Relaxed point defects in La6PtBr10 (P-1)

Each is one defect in a periodic cell, named by the atoms that it adds and removes. Nearby atoms may have rearranged, and its site needn't be the most stable one. Unless it was free, the lattice is the bulk crystal's, which may come from another functional.

La in place of one Br atom (Br29La19Pt3, charge +3, atomic moments summing to 1.5 μB), loosely relaxed in r2SCAN+rVV10:
51
Lattice="5.0696 9.465 -0.9814 6.4199 -4.5419 7.8796 11.9685 -4.915 -7.3799" pbc="T T T"
La 15.729 2.943 -6.332
La 14.16 -4.451 -5.479
Br 13.623 -1.42 -5.161
Br 10.52 2.997 -4.492
Br 18.07 2.94 -4.425
Br 9.429 -4.018 -4.053
Br 11.108 6.577 -3.739
Br 10.439 -0.591 -3.501
Br 14.344 2.133 -3.54
Br 18.321 -0.976 -3.414
Br 13.889 -3.492 -2.231
La 13.328 -0.517 -2.161
La 8.996 1.744 -2.102
La 16.904 1.341 -2.039
La 6.22 6.87 -1.922
La 5.367 -0.168 -1.702
La 8.765 -2.135 -1.495
La 11.068 -4.83 -1.338
La 16.849 -2.755 -1.306
Br 7.831 4.27 -1.336
Br 19.759 1.645 -0.887
Pt 5.098 9.405 -0.941
Br 18.665 -5.283 -0.707
Br 11.732 1.72 -0.645
Br 13.549 5.035 -0.563
Br 3.812 2.017 -0.372
Pt 15.603 -0.206 -0.238
Pt 7.733 0.147 -0.069
Br 11.577 -1.956 0.165
Br 19.443 -1.877 0.186
Br 3.842 -1.823 0.528
Br 4.993 5.266 0.463
La 14.366 2.377 0.799
Br 15.568 -4.312 0.936
La 6.65 2.627 1.036
Br 12.052 -5.953 1.444
La 17.321 -6.949 1.502
La 17.942 0.509 1.482
La 14.407 -1.66 1.691
La 10.016 0.463 1.733
La 6.587 -1.574 1.907
Br 9.483 3.413 1.944
Br 12.973 0.674 2.959
Br 5.115 0.778 3.163
Br 9.199 -1.98 3.328
Br 14.16 3.944 3.658
Br 13.014 -3.211 3.923
Br 5.072 -2.829 4.32
Br 9.908 1.345 4.913
La 9.309 4.306 5.088
La 7.675 -3.07 5.849

La in place of one Br atom (Br29La19Pt3, charge -1, atomic moments summing to 0.5 μB), relaxed in r2SCAN+rVV10:
51
Lattice="5.0696 9.465 -0.9814 6.4199 -4.5419 7.8796 11.9685 -4.915 -7.3799" pbc="T T T"
La 15.936 3.03 -6.222
La 14.166 -4.518 -5.512
Br 13.553 -1.514 -5.254
Br 10.546 2.884 -4.577
Br 9.305 -4 -4.179
Br 14.173 1.789 -3.924
Br 18.264 -0.842 -3.609
Br 10.446 -0.797 -3.363
Br 11.308 6.065 -3.228
La 16.862 1.629 -2.498
Br 14.043 -3.511 -2.334
La 13.415 -0.537 -2.158
La 9.046 1.604 -2.139
La 5.576 -0.493 -1.977
La 6.21 6.973 -1.908
La 16.804 -2.505 -1.336
La 8.971 -2.503 -1.181
Br 7.96 4.321 -1.188
Br 19.576 1.85 -0.958
Br 18.54 -5.238 -0.775
Br 11.781 1.792 -0.732
Br 10.688 -5.2 -0.635
Br 3.94 1.798 -0.608
Pt 15.656 0.047 -0.377
Pt 7.829 -0.011 -0.158
Br 12.722 5.225 0.092
Br 19.474 -1.81 0.166
Br 11.685 -1.789 0.269
Br 3.92 -1.765 0.366
Br 4.85 5.166 0.35
Pt 18.342 -9.396 0.501
La 14.495 2.555 0.649
La 6.585 2.447 0.906
Br 15.556 -4.175 0.966
La 17.888 0.557 1.425
La 17.246 -6.905 1.507
La 7.548 6.016 1.588
La 14.423 -1.491 1.683
La 10.05 0.497 1.674
La 6.574 -1.577 1.88
Br 9.459 3.442 1.974
Br 12.17 -5.962 2.686
Br 13.004 0.895 2.874
Br 5.151 0.815 3.121
Br 9.198 -1.792 3.419
Br 14.138 4.053 3.639
Br 12.895 -2.692 4.172
Br 4.968 -2.745 4.327
Br 9.9 1.421 4.869
La 9.213 4.362 5.16
La 7.631 -3.026 5.83

Pt in place of one La atom (Br30La17Pt4, charge -1), relaxed in r2SCAN+rVV10:
51
Lattice="5.0696 9.465 -0.9814 6.4199 -4.5419 7.8796 11.9685 -4.915 -7.3799" pbc="T T T"
La 16.07 3.132 -6.353
La 10.87 -2.169 -6.249
Pt 13.034 -3.572 -6.014
Br 13.826 -1.189 -5.166
Br 10.583 2.805 -4.575
Br 18.446 2.971 -4.641
Br 9.4 -4.02 -4.22
Br 14.384 1.987 -3.928
Br 18.149 -0.831 -3.596
Br 10.521 -0.896 -3.319
Br 11.412 5.972 -3.261
La 16.942 1.652 -2.347
Br 14.059 -3.274 -2.214
La 13.464 -0.402 -2.162
La 9.065 1.481 -2.163
La 6.273 6.662 -2.093
La 5.572 -0.563 -1.988
La 16.771 -2.497 -1.353
Br 7.967 4.118 -1.38
La 8.988 -2.571 -1.109
Br 19.652 1.806 -0.907
Br 4.13 1.912 -0.878
Br 18.501 -5.252 -0.766
Br 11.755 1.795 -0.683
Br 10.769 -5.155 -0.505
Pt 15.686 0.072 -0.312
Pt 7.794 -0.068 -0.143
Br 19.59 -1.829 0.116
Br 12.709 5.202 0.113
Br 3.867 -1.86 0.249
Br 11.681 -1.757 0.318
Br 5.011 5.294 0.303
La 14.512 2.576 0.688
La 6.539 2.407 0.867
Br 15.533 -4.177 1.006
La 17.944 0.507 1.468
La 14.443 -1.487 1.69
La 9.97 0.397 1.714
La 6.417 -1.6 1.849
Br 9.307 3.345 1.928
Br 12.177 -6.036 2.747
Br 12.951 0.877 2.865
Br 5.191 0.823 3.117
Br 8.954 -1.832 3.528
Br 14.068 4.031 3.699
Br 12.974 -2.854 4.047
Br 5.183 -2.97 4.356
Br 9.861 1.326 4.839
La 9.105 4.26 4.974
La 7.669 -3.099 6.15
Pt 11.392 4.552 6.647

Pt in place of one La atom (Br30La17Pt4, charge -3), relaxed in r2SCAN+rVV10:
51
Lattice="5.0696 9.465 -0.9814 6.4199 -4.5419 7.8796 11.9685 -4.915 -7.3799" pbc="T T T"
La 16.34 3.29 -6.004
Pt 13.106 -3.489 -5.818
Br 14.893 -1.914 -4.47
Br 10.213 3.168 -4.506
Br 9.246 -4.023 -4.209
Br 14.109 1.727 -4.163
Br 18.271 -0.797 -3.659
Br 13.779 -6.427 -3.557
Br 10.516 -0.866 -3.366
Br 11.355 6.088 -3.272
La 16.793 1.61 -2.633
La 13.454 -0.555 -2.24
La 8.998 1.526 -2.195
La 5.521 -0.506 -2.016
La 6.137 6.834 -1.989
La 16.79 -2.459 -1.508
Br 7.796 4.13 -1.386
Br 13.923 -3.449 -1.349
La 8.935 -2.52 -1.208
Br 19.488 1.885 -0.993
Br 4.199 2.03 -0.897
Br 11.716 1.76 -0.789
Br 18.656 -5.286 -0.73
Br 10.602 -5.247 -0.71
Pt 15.628 0.05 -0.468
Pt 7.752 -0.04 -0.197
Br 12.723 5.178 0.036
Br 19.454 -1.818 0.064
Br 3.831 -1.756 0.287
Br 11.469 -1.736 0.33
Br 4.957 5.397 0.443
La 14.421 2.464 0.576
La 6.547 2.429 0.904
Br 16.156 -4.064 1.215
La 17.84 0.479 1.288
La 14.35 -1.706 1.386
La 17.209 -6.983 1.469
La 9.92 0.463 1.684
La 6.476 -1.644 1.793
Br 9.319 3.385 1.872
Br 12.043 -6.063 2.646
Br 12.997 0.76 2.777
Br 5.602 0.723 3.281
Br 9.025 -1.833 3.459
Br 14.042 4.001 3.674
Br 12.96 -2.897 3.933
Br 5.337 -3.014 4.287
Br 9.857 1.372 4.809
La 9.139 4.352 5.076
La 7.774 -3.067 6.168
Pt 11.277 4.648 6.723

Pt in place of one La atom (Br30La17Pt4, charge -2, atomic moments summing to 0.5 μB), loosely relaxed in r2SCAN+rVV10:
51
Lattice="5.0696 9.465 -0.9814 6.4199 -4.5419 7.8796 11.9685 -4.915 -7.3799" pbc="T T T"
La 16.289 3.287 -6.115
Pt 13.091 -3.505 -5.831
Br 14.86 -1.951 -4.471
Br 10.195 3.176 -4.496
Br 9.259 -4.023 -4.237
Br 14.188 1.719 -4.172
Br 13.67 -6.382 -3.569
Br 18.26 -0.788 -3.649
Br 10.518 -0.868 -3.377
Br 11.368 6.088 -3.28
La 16.822 1.607 -2.563
La 13.449 -0.553 -2.228
La 9.001 1.523 -2.194
La 5.518 -0.507 -2.023
La 6.187 6.765 -2.042
La 16.773 -2.466 -1.508
Br 7.817 4.126 -1.374
Br 13.919 -3.445 -1.333
La 8.931 -2.527 -1.196
Br 19.526 1.879 -0.979
Br 4.183 2.03 -0.902
Br 11.718 1.759 -0.788
Br 10.593 -5.25 -0.713
Br 18.703 -5.296 -0.687
Pt 15.623 0.054 -0.461
Pt 7.744 -0.041 -0.195
Br 12.716 5.178 0.045
Br 19.498 -1.801 0.054
Br 3.813 -1.759 0.275
Br 11.465 -1.729 0.333
Br 4.977 5.406 0.408
La 14.413 2.477 0.587
La 6.534 2.418 0.907
Br 16.189 -4.032 1.203
La 17.831 0.477 1.314
La 14.34 -1.711 1.392
La 17.226 -6.914 1.505
La 9.908 0.456 1.692
La 6.454 -1.65 1.781
Br 9.316 3.388 1.887
Br 12.038 -6.063 2.643
Br 12.988 0.756 2.787
Br 5.638 0.721 3.306
Br 8.997 -1.832 3.474
Br 14.027 3.997 3.669
Br 12.962 -2.896 3.937
Br 5.306 -2.983 4.322
Br 9.867 1.371 4.822
La 9.136 4.333 5.037
La 7.769 -3.081 6.157
Pt 11.325 4.652 6.691

Pt in place of one Br atom (Br29La18Pt4, charge +1), relaxed in r2SCAN+rVV10:
51
Lattice="5.0696 9.465 -0.9814 6.4199 -4.5419 7.8796 11.9685 -4.915 -7.3799" pbc="T T T"
Pt 16.999 4.524 -8.33
La 15.645 2.984 -6.391
La 14.161 -4.496 -5.51
Br 13.551 -1.537 -5.268
Br 10.567 2.825 -4.606
Br 18.185 2.82 -4.608
Br 9.468 -4.013 -4.049
Br 14.272 1.686 -3.852
Br 18.063 -0.836 -3.658
Br 10.422 -0.835 -3.388
Br 11.388 5.985 -3.108
Br 14.142 -3.463 -2.329
La 13.308 -0.617 -2.232
La 21.01 -0.547 -2.164
La 16.8 1.474 -2.225
La 9.052 1.567 -2.152
La 5.599 -0.555 -1.967
La 6.188 6.852 -1.955
Br 7.878 4.208 -1.459
La 17.08 -2.693 -1.382
La 8.977 -2.539 -1.098
Br 19.554 1.969 -0.92
Br 18.736 -5.233 -0.683
Br 11.809 1.786 -0.743
Br 3.889 1.733 -0.583
Br 10.695 -5.285 -0.494
Pt 15.627 -0.025 -0.345
Pt 7.807 -0.014 -0.139
Pt 19.507 -1.737 -0.008
Br 11.724 -1.798 0.241
Br 12.776 5.199 0.237
Br 4.892 5.232 0.282
Br 3.83 -1.851 0.466
La 6.597 2.519 0.809
La 14.476 2.629 0.784
Br 15.64 -4.19 0.898
La 18.196 0.298 1.431
La 17.226 -6.887 1.513
La 14.502 -1.509 1.561
La 10.033 0.533 1.67
La 6.571 -1.573 1.911
Br 9.277 3.429 1.921
Br 12.172 -6.211 2.778
Br 13.05 0.816 2.856
Br 5.16 0.836 3.063
Br 9.148 -1.73 3.507
Br 14.119 3.991 3.726
Br 13.021 -2.917 3.954
Br 4.97 -2.773 4.331
Br 9.916 1.492 4.836
La 7.556 -3.092 5.858

Pt in place of one Br atom (Br29La18Pt4, charge -1), relaxed in r2SCAN+rVV10:
51
Lattice="5.0696 9.465 -0.9814 6.4199 -4.5419 7.8796 11.9685 -4.915 -7.3799" pbc="T T T"
La 15.596 3.034 -6.417
La 14.162 -4.428 -5.588
Br 13.572 -1.491 -5.303
Br 18.289 2.825 -4.794
Br 10.584 2.853 -4.558
Br 9.399 -3.947 -4.106
Br 14.242 1.76 -3.888
Br 18.166 -0.789 -3.72
Br 10.512 -0.825 -3.351
Br 11.382 6.006 -3.105
Br 14.118 -3.461 -2.362
La 16.856 1.59 -2.394
La 9.069 1.549 -2.172
La 13.445 -0.551 -2.094
La 21.019 -0.541 -2.13
La 5.603 -0.558 -1.953
La 6.166 6.911 -1.975
Br 7.91 4.229 -1.458
La 16.971 -2.465 -1.356
La 8.997 -2.529 -1.117
Br 19.593 2.005 -0.987
Br 18.647 -5.229 -0.768
Br 11.81 1.811 -0.717
Br 10.72 -5.222 -0.55
Br 3.901 1.77 -0.645
Pt 23.424 0.014 -0.49
Pt 15.673 -0.002 -0.347
Pt 7.821 0.004 -0.142
Pt 19.522 -1.788 0.004
Br 12.818 5.238 0.219
Br 11.702 -1.796 0.308
Br 4.878 5.256 0.257
Br 3.836 -1.821 0.444
La 14.58 2.479 0.728
La 6.607 2.536 0.799
Br 15.653 -4.177 0.938
La 18.069 0.345 1.31
La 17.252 -6.862 1.484
La 14.467 -1.553 1.703
La 10.05 0.548 1.653
La 6.587 -1.542 1.902
Br 9.314 3.437 1.885
Br 12.234 -6.126 2.778
Br 13.001 0.84 2.901
Br 5.147 0.882 3.016
Br 9.186 -1.718 3.475
Br 14.148 4.007 3.714
Br 12.915 -2.85 4.096
Br 4.951 -2.79 4.268
Br 9.889 1.498 4.819
La 7.539 -3.065 5.784

Pt in place of one Br atom (Br29La18Pt4, charge -3, atomic moments summing to 0.9 μB), relaxed in r2SCAN+rVV10:
51
Lattice="5.0696 9.465 -0.9814 6.4199 -4.5419 7.8796 11.9685 -4.915 -7.3799" pbc="T T T"
La 15.43 2.981 -6.504
La 14.126 -4.464 -5.586
Br 13.564 -1.528 -5.297
Br 18.203 2.809 -4.833
Br 10.537 2.949 -4.469
Br 9.361 -3.953 -4.07
Br 14.2 1.742 -3.873
Br 18.2 -0.776 -3.748
Br 10.536 -0.823 -3.336
Br 11.359 6.028 -3.014
La 16.823 1.562 -2.408
Br 14.145 -3.502 -2.312
La 21.028 -0.551 -2.152
La 9.051 1.536 -2.197
La 13.47 -0.595 -2.086
La 6.172 6.944 -1.967
La 5.603 -0.544 -1.932
Br 7.906 4.227 -1.471
La 17.112 -2.449 -1.261
La 9.001 -2.508 -1.129
Br 19.571 2.057 -1.051
Br 18.601 -5.318 -0.784
Br 11.817 1.818 -0.737
Br 10.715 -5.225 -0.559
Br 3.906 1.765 -0.631
Pt 15.638 0.027 -0.331
Pt 7.832 0.014 -0.135
Pt 19.492 -1.761 -0.015
Br 4.866 5.22 0.222
Br 11.703 -1.793 0.318
Br 12.846 5.264 0.252
Br 3.859 -1.826 0.472
La 14.591 2.488 0.73
La 6.624 2.545 0.813
Br 15.656 -4.186 1.031
La 18.066 0.342 1.284
La 17.23 -6.936 1.47
La 10.08 0.575 1.63
La 14.48 -1.553 1.711
Br 9.343 3.467 1.834
La 6.623 -1.499 1.938
Br 12.238 -6.103 2.82
Br 13.032 0.846 2.889
Br 5.13 0.903 3.011
Br 9.241 -1.712 3.46
Br 14.172 3.996 3.71
Br 12.88 -2.826 4.109
Br 4.967 -2.786 4.219
Br 9.966 1.485 4.721
La 7.557 -3.079 5.756
Pt 11.473 4.922 6.863

Pt in place of one Br atom (Br29La18Pt4, charge -2, atomic moments summing to 0.5 μB), loosely relaxed in r2SCAN+rVV10:
51
Lattice="5.0696 9.465 -0.9814 6.4199 -4.5419 7.8796 11.9685 -4.915 -7.3799" pbc="T T T"
La 15.474 2.996 -6.507
La 14.134 -4.45 -5.584
Br 13.557 -1.518 -5.292
Br 18.209 2.819 -4.835
Br 10.52 2.963 -4.469
Br 9.376 -3.959 -4.114
Br 14.207 1.759 -3.888
Br 18.203 -0.79 -3.744
Br 10.502 -0.827 -3.337
Br 11.399 6.025 -3
La 16.825 1.567 -2.424
Br 14.109 -3.491 -2.328
La 21.053 -0.531 -2.188
La 9.069 1.549 -2.168
La 13.444 -0.576 -2.101
La 6.168 6.943 -1.976
La 5.614 -0.556 -1.933
Br 7.89 4.23 -1.461
La 17.011 -2.457 -1.308
La 9.014 -2.517 -1.101
Br 19.587 2.017 -1.039
Br 18.643 -5.261 -0.783
Br 11.822 1.817 -0.721
Br 3.91 1.763 -0.632
Br 10.732 -5.228 -0.545
Pt 15.642 0.01 -0.363
Pt 7.835 0.014 -0.127
Pt 19.48 -1.817 -0.012
Br 4.851 5.241 0.231
Br 11.705 -1.788 0.325
Br 12.861 5.254 0.269
Br 3.846 -1.82 0.466
La 14.606 2.475 0.733
La 6.614 2.549 0.81
Br 15.639 -4.188 1.006
La 18.088 0.275 1.23
La 17.24 -6.892 1.456
La 14.482 -1.55 1.698
La 10.073 0.574 1.651
La 6.613 -1.515 1.927
Br 9.345 3.47 1.854
Br 12.249 -6.168 2.834
Br 13.019 0.846 2.906
Br 5.134 0.894 3.012
Br 9.233 -1.702 3.47
Br 14.177 4.005 3.72
Br 12.915 -2.856 4.094
Br 4.97 -2.759 4.25
Br 9.898 1.502 4.787
La 7.569 -3.062 5.763
Pt 11.468 4.938 6.863

Br in place of one La atom (Br31La17Pt3, charge -2), loosely relaxed in r2SCAN+rVV10:
51
Lattice="5.0696 9.465 -0.9814 6.4199 -4.5419 7.8796 11.9685 -4.915 -7.3799" pbc="T T T"
La 15.875 3.063 -6.35
La 14.284 -4.374 -5.679
Br 13.625 -1.483 -5.481
Br 11.033 2.571 -4.698
Br 18.427 2.909 -4.744
Br 9.418 -4.05 -4.208
Br 14.466 1.621 -3.949
Br 18.206 -0.847 -3.509
Br 10.583 -0.882 -3.359
Br 14.153 -3.3 -2.449
La 9.145 1.546 -2.319
La 16.912 1.671 -2.25
La 5.719 -0.684 -2.075
La 6.254 6.935 -2.046
La 13.415 -0.424 -1.897
Br 7.953 4.156 -1.427
La 16.802 -2.462 -1.251
Br 7.564 -2.752 -1.123
Br 19.709 1.846 -0.962
Br 18.46 -5.225 -0.831
Br 4.001 1.759 -0.718
Br 11.771 1.883 -0.741
Br 10.648 -5.264 -0.355
Pt 15.746 0.063 -0.227
Pt 7.707 0.315 -0.121
Br 19.616 -1.822 0.035
Br 4.999 5.293 0.26
Br 3.888 -1.853 0.364
Br 11.913 -1.692 0.477
La 6.602 2.507 0.81
Br 15.493 -4.1 0.997
La 14.803 2.613 1.015
Br 12.54 4.785 0.998
La 17.29 -6.89 1.523
La 18.047 0.47 1.487
La 6.699 -1.841 1.636
La 10.067 0.561 1.59
La 14.649 -1.308 1.987
Br 9.266 3.437 1.952
Br 12.699 -5.996 2.741
Br 5.271 0.69 2.938
Br 12.798 1.059 2.875
Br 9.202 -1.727 3.332
Br 16.094 1.169 3.694
Br 12.875 -2.787 4.118
Br 5.03 -2.741 4.19
Br 9.27 -5.307 4.812
Br 9.882 1.465 4.839
La 9.269 4.425 5.036
La 7.622 -2.979 5.738
Pt 6.464 -4.531 7.805

Br in place of one La atom (Br31La17Pt3, charge -4), loosely relaxed in r2SCAN+rVV10:
51
Lattice="5.0696 9.465 -0.9814 6.4199 -4.5419 7.8796 11.9685 -4.915 -7.3799" pbc="T T T"
Pt 11.994 -4.877 -7.253
La 15.86 3.062 -6.021
La 14.091 -4.279 -5.401
Br 13.235 -1.387 -5.449
Br 18.483 2.81 -4.674
Br 10.311 3.164 -4.452
Br 9.19 -3.904 -4.224
Br 13.73 2.093 -4.058
Br 16.261 -0.806 -3.937
Br 10.454 -0.774 -3.291
Br 11.334 6.293 -3.227
Br 13.828 -3.326 -2.346
La 13.676 -0.305 -2.332
La 9.009 1.621 -2.119
La 6.385 7.074 -1.809
La 5.576 -0.367 -1.658
La 16.735 -2.449 -1.439
Br 7.803 4.23 -1.352
La 8.984 -2.441 -1.094
Br 19.609 1.782 -1.103
Br 10.551 -5.091 -0.952
Br 18.438 -5.214 -0.854
Br 11.763 1.84 -0.797
Br 3.946 1.939 -0.362
Pt 15.56 -0.097 -0.244
Pt 7.844 0.131 0.016
Br 19.592 -1.852 0.204
Br 12.744 5.321 0.171
Br 11.623 -1.723 0.295
La 14.616 2.539 0.301
Br 4.94 5.387 0.275
Br 3.946 -1.786 0.629
Br 15.524 -4.161 0.959
La 6.652 2.609 1.144
La 17.851 0.513 1.239
La 17.055 -6.925 1.456
La 14.295 -1.522 1.721
La 10.153 0.627 1.676
Br 9.56 3.551 1.759
La 6.738 -1.475 2.07
Br 12.155 -6.018 2.406
Br 13.153 1.078 2.755
Br 4.904 0.583 3.15
Br 9.342 -1.676 3.558
Br 7.249 2.599 4.118
Br 12.848 -2.899 4.18
Br 5.167 -2.908 4.343
Br 9.199 -5.298 4.807
Br 10.349 1.509 4.816
La 9.338 4.392 5.26
La 7.702 -2.94 5.963

Br in place of one La atom (Br31La17Pt3, charge -1, atomic moments summing to 0.5 μB), loosely relaxed in r2SCAN+rVV10:
51
Lattice="5.0696 9.465 -0.9814 6.4199 -4.5419 7.8796 11.9685 -4.915 -7.3799" pbc="T T T"
La 15.873 3.054 -6.343
La 14.284 -4.381 -5.655
Br 13.609 -1.492 -5.459
Br 10.981 2.578 -4.681
Br 18.415 2.893 -4.718
Br 9.413 -4.06 -4.192
Br 14.451 1.611 -3.92
Br 18.192 -0.865 -3.502
Br 10.569 -0.894 -3.334
Br 14.184 -3.321 -2.455
La 9.152 1.524 -2.281
La 16.905 1.645 -2.233
La 5.676 -0.698 -2.126
La 6.253 6.947 -2.03
La 13.392 -0.463 -1.916
Br 7.98 4.154 -1.426
La 16.826 -2.513 -1.255
Br 7.581 -2.704 -1.184
Br 19.699 1.841 -0.953
Br 18.452 -5.216 -0.802
Br 4.009 1.751 -0.713
Br 11.775 1.855 -0.728
Br 10.65 -5.28 -0.37
Pt 15.746 0.048 -0.225
Pt 7.72 0.316 -0.131
Br 19.612 -1.816 0.046
Br 3.903 -1.845 0.348
Br 5.003 5.281 0.262
Br 11.893 -1.697 0.48
La 6.602 2.538 0.803
Br 12.548 4.797 0.908
Br 15.476 -4.099 0.989
La 14.788 2.648 1.009
La 17.277 -6.898 1.544
La 18.062 0.479 1.511
La 6.719 -1.837 1.592
La 10.096 0.582 1.638
La 14.629 -1.313 1.947
Br 9.268 3.448 1.955
Br 12.683 -5.977 2.716
Br 5.316 0.691 2.922
Br 12.816 1.058 2.879
Br 9.186 -1.715 3.323
Br 16.094 1.209 3.686
Br 12.909 -2.782 4.127
Br 5.074 -2.749 4.163
Br 9.223 -5.285 4.789
Br 9.889 1.473 4.837
La 9.276 4.438 5.038
La 7.629 -2.948 5.775
Pt 6.463 -4.525 7.821

Br in place of one La atom (Br31La17Pt3, charge -3, atomic moments summing to 0.5 μB), loosely relaxed in r2SCAN+rVV10:
51
Lattice="5.0696 9.465 -0.9814 6.4199 -4.5419 7.8796 11.9685 -4.915 -7.3799" pbc="T T T"
Pt 11.981 -4.869 -7.244
La 15.861 3.038 -6.02
Br 13.296 -1.402 -5.462
La 14.097 -4.319 -5.409
Br 18.491 2.776 -4.686
Br 10.316 3.142 -4.466
Br 9.239 -3.902 -4.196
Br 13.721 2.108 -4.015
Br 16.252 -0.654 -3.75
Br 10.462 -0.76 -3.311
Br 11.355 6.25 -3.227
Br 13.848 -3.347 -2.37
La 13.574 -0.333 -2.357
La 9.016 1.624 -2.11
La 6.358 7.066 -1.789
La 5.582 -0.391 -1.712
La 16.737 -2.495 -1.424
Br 7.79 4.232 -1.368
La 9.002 -2.454 -1.106
Br 19.578 1.764 -1.055
Br 18.409 -5.208 -0.852
Br 10.609 -5.102 -0.93
Br 11.768 1.846 -0.792
Br 3.966 1.908 -0.385
Pt 15.547 -0.101 -0.223
Pt 7.845 0.112 -0.014
Br 19.57 -1.846 0.224
Br 12.757 5.319 0.158
Br 11.651 -1.708 0.263
La 14.617 2.585 0.287
Br 4.899 5.349 0.292
Br 3.953 -1.792 0.59
Br 15.481 -4.162 0.953
La 6.672 2.598 1.107
La 17.887 0.522 1.306
La 17.071 -6.913 1.464
La 14.316 -1.491 1.696
La 10.147 0.623 1.677
Br 9.557 3.545 1.747
La 6.717 -1.475 2.044
Br 12.136 -6.025 2.466
Br 13.162 1.101 2.72
Br 4.911 0.633 3.108
Br 9.316 -1.674 3.545
Br 12.873 -2.892 4.145
Br 7.22 2.649 4.108
Br 5.18 -2.91 4.34
Br 9.173 -5.298 4.815
Br 10.337 1.516 4.801
La 9.335 4.399 5.264
La 7.707 -2.936 5.976

Br in place of one Pt atom (Br31La18Pt2, charge +1), loosely relaxed in r2SCAN+rVV10:
51
Lattice="5.0696 9.465 -0.9814 6.4199 -4.5419 7.8796 11.9685 -4.915 -7.3799" pbc="T T T"
La 15.786 3.025 -6.273
La 14.244 -4.391 -5.632
Br 13.485 -1.505 -5.322
Br 18.386 2.905 -4.747
Br 10.578 2.831 -4.594
Br 9.363 -3.97 -4.248
Br 14.289 1.717 -3.996
Br 18.367 -0.89 -3.519
Br 10.464 -0.852 -3.338
Br 11.341 6.03 -3.199
La 16.864 1.533 -2.392
Br 14.079 -3.414 -2.343
La 9.025 1.545 -2.207
La 13.385 -0.515 -2.114
La 5.574 -0.525 -1.967
La 6.204 6.916 -1.879
Br 7.869 4.256 -1.503
La 16.789 -2.534 -1.314
La 8.97 -2.521 -1.142
Br 19.609 1.829 -0.947
Br 18.554 -5.247 -0.837
Br 11.765 1.834 -0.775
Br 10.665 -5.255 -0.664
Br 3.908 1.821 -0.605
Pt 15.65 0.004 -0.336
Pt 7.795 0.019 -0.149
Br 19.537 -1.796 0.117
Br 12.784 5.278 0.176
Br 11.675 -1.807 0.289
Br 4.886 5.273 0.351
Br 18.376 -9.446 0.497
Br 3.834 -1.806 0.455
La 14.474 2.544 0.651
La 6.653 2.557 0.827
Br 15.57 -4.236 1.012
La 17.239 -6.888 1.391
La 17.873 0.548 1.478
La 10.059 0.542 1.629
La 14.416 -1.523 1.717
La 6.578 -1.515 1.901
Br 9.362 3.44 1.856
Br 12.101 -6.01 2.713
Br 12.98 0.877 2.848
Br 5.074 0.911 3.033
Br 9.152 -1.691 3.51
Br 14.08 3.998 3.759
Br 12.864 -2.81 4.102
Br 5.057 -2.882 4.261
Br 9.96 1.529 4.833
La 9.196 4.411 5.143
La 7.656 -2.999 5.79

Br in place of one Pt atom (Br31La18Pt2, charge -1, atomic moments summing to 1 μB), relaxed in r2SCAN+rVV10:
51
Lattice="5.0696 9.465 -0.9814 6.4199 -4.5419 7.8796 11.9685 -4.915 -7.3799" pbc="T T T"
La 15.904 3.096 -6.167
La 14.185 -4.456 -5.589
Br 13.57 -1.512 -5.312
Br 18.513 2.841 -4.653
Br 10.59 2.849 -4.57
Br 9.287 -3.961 -4.209
Br 14.268 1.712 -3.983
Br 18.409 -0.932 -3.507
Br 10.487 -0.862 -3.327
Br 11.338 6.031 -3.184
La 16.876 1.511 -2.451
Br 14.102 -3.435 -2.271
La 9.023 1.526 -2.201
La 13.411 -0.542 -2.128
La 5.569 -0.53 -1.928
La 6.15 6.975 -1.919
Br 7.84 4.239 -1.54
La 16.829 -2.545 -1.282
La 8.97 -2.513 -1.129
Br 19.615 1.853 -0.925
Br 18.563 -5.279 -0.843
Br 11.781 1.815 -0.784
Br 10.672 -5.27 -0.668
Br 3.861 1.777 -0.62
Pt 15.658 -0.007 -0.342
Pt 7.795 0.011 -0.139
Br 0.003 -0.001 0.002
Br 19.599 -1.773 0.139
Br 12.788 5.276 0.186
Br 11.677 -1.807 0.301
Br 3.843 -1.844 0.444
Br 4.897 5.287 0.36
La 14.489 2.519 0.645
La 6.63 2.554 0.8
Br 15.618 -4.232 1.056
La 17.311 -6.968 1.435
La 17.887 0.531 1.441
La 10.045 0.549 1.643
La 14.432 -1.522 1.721
Br 9.356 3.442 1.789
La 6.58 -1.506 1.97
Br 12.12 -6.028 2.701
Br 12.971 0.868 2.843
Br 5.053 0.939 3.027
Br 9.189 -1.704 3.503
Br 14.169 3.969 3.725
Br 12.865 -2.844 4.088
Br 4.947 -2.838 4.171
Br 9.889 1.52 4.829
La 9.276 4.465 5.115
La 7.554 -3.089 5.688
